Relaxed structures: Al0.375Ga0.625As/AlAs on AlAs(001)

Each layer is strained to the substrate's lattice, and an alloy is one quasirandom cell.

A superlattice of the two layers (Al33As48Ga15), relaxed in r2SCAN:
96
Lattice="8.0115 0 0 0 8.0115 0 0 0 33.9407" pbc="T T T"
Ga 0 4.009 0.7
Ga 4.006 4.009 0.701
Al 0 8.008 0.702
Ga 4.006 8.009 0.703
As 2.002 0.003 2.116
As 6.01 0.003 2.116
As 2.003 4.003 2.116
As 6.009 4.003 2.116
Al 2.005 2.003 3.532
Al 6.007 2.003 3.532
Ga 2.005 6.007 3.526
Ga 6.007 6.007 3.526
As 0 2.002 4.941
As 4.006 2.002 4.943
As 0 6.009 4.945
As 4.006 6.011 4.945
Al 0 0.001 6.357
Al 4.006 0.003 6.361
Al 0 4.004 6.351
Ga 4.006 4.007 6.358
As 2.001 4.006 7.766
As 6.011 4.006 7.766
As 2.002 8.01 7.767
As 6.009 8.01 7.767
Ga 2.004 2.004 9.183
Ga 6.008 2.004 9.183
Ga 2.004 6.007 9.182
Ga 6.007 6.007 9.182
As 0 2.001 10.596
As 4.006 2.003 10.596
As 0 6.009 10.592
As 4.006 6.009 10.593
Ga 0 4.008 12.002
Ga 4.006 4.009 12.005
Al 0 8.007 12.004
Ga 4.006 8.009 12.007
As 2 0.002 13.416
As 6.011 0.002 13.416
As 2.003 4.003 13.418
As 6.009 4.003 13.418
Al 2.004 2.002 14.832
Al 6.007 2.002 14.832
Ga 2.004 6.008 14.826
Ga 6.007 6.008 14.826
As 0 2.003 16.242
As 4.006 2.004 16.245
As 0 6.009 16.246
As 4.006 6.008 16.247
Al 0 0.001 17.656
Al 4.006 0.001 17.657
Al 0 4.005 17.657
Al 4.006 4.005 17.658
As 2.003 4.007 19.072
As 6.009 4.007 19.072
As 2.003 8.011 19.071
As 6.009 8.011 19.071
Al 2.003 2.003 20.486
Al 6.009 2.003 20.486
Al 2.003 6.009 20.488
Al 6.009 6.009 20.488
As 0 2.003 21.902
As 4.006 2.003 21.902
As 0 6.009 21.903
As 4.006 6.009 21.903
Al 0 0 23.318
Al 4.006 0 23.318
Al 0 4.006 23.318
Al 4.006 4.006 23.318
As 2.003 0 24.734
As 6.009 0 24.734
As 2.003 4.006 24.734
As 6.009 4.006 24.734
Al 2.003 2.003 26.15
Al 6.009 2.003 26.15
Al 2.003 6.009 26.15
Al 6.009 6.009 26.15
As 0 2.003 27.566
As 4.006 2.003 27.566
As 0 6.009 27.566
As 4.006 6.009 27.566
Al 0 0 28.982
Al 4.006 0 28.982
Al 0 4.006 28.982
Al 4.006 4.006 28.981
As 2.003 0 30.399
As 6.009 0 30.399
As 2.004 4.005 30.397
As 6.008 4.005 30.397
Al 2.002 2.004 31.814
Al 6.01 2.004 31.814
Al 2.002 6.007 31.812
Al 6.009 6.007 31.812
As 0 2 33.228
As 4.006 2.003 33.225
As 0 6.011 33.224
As 4.006 6.009 33.222
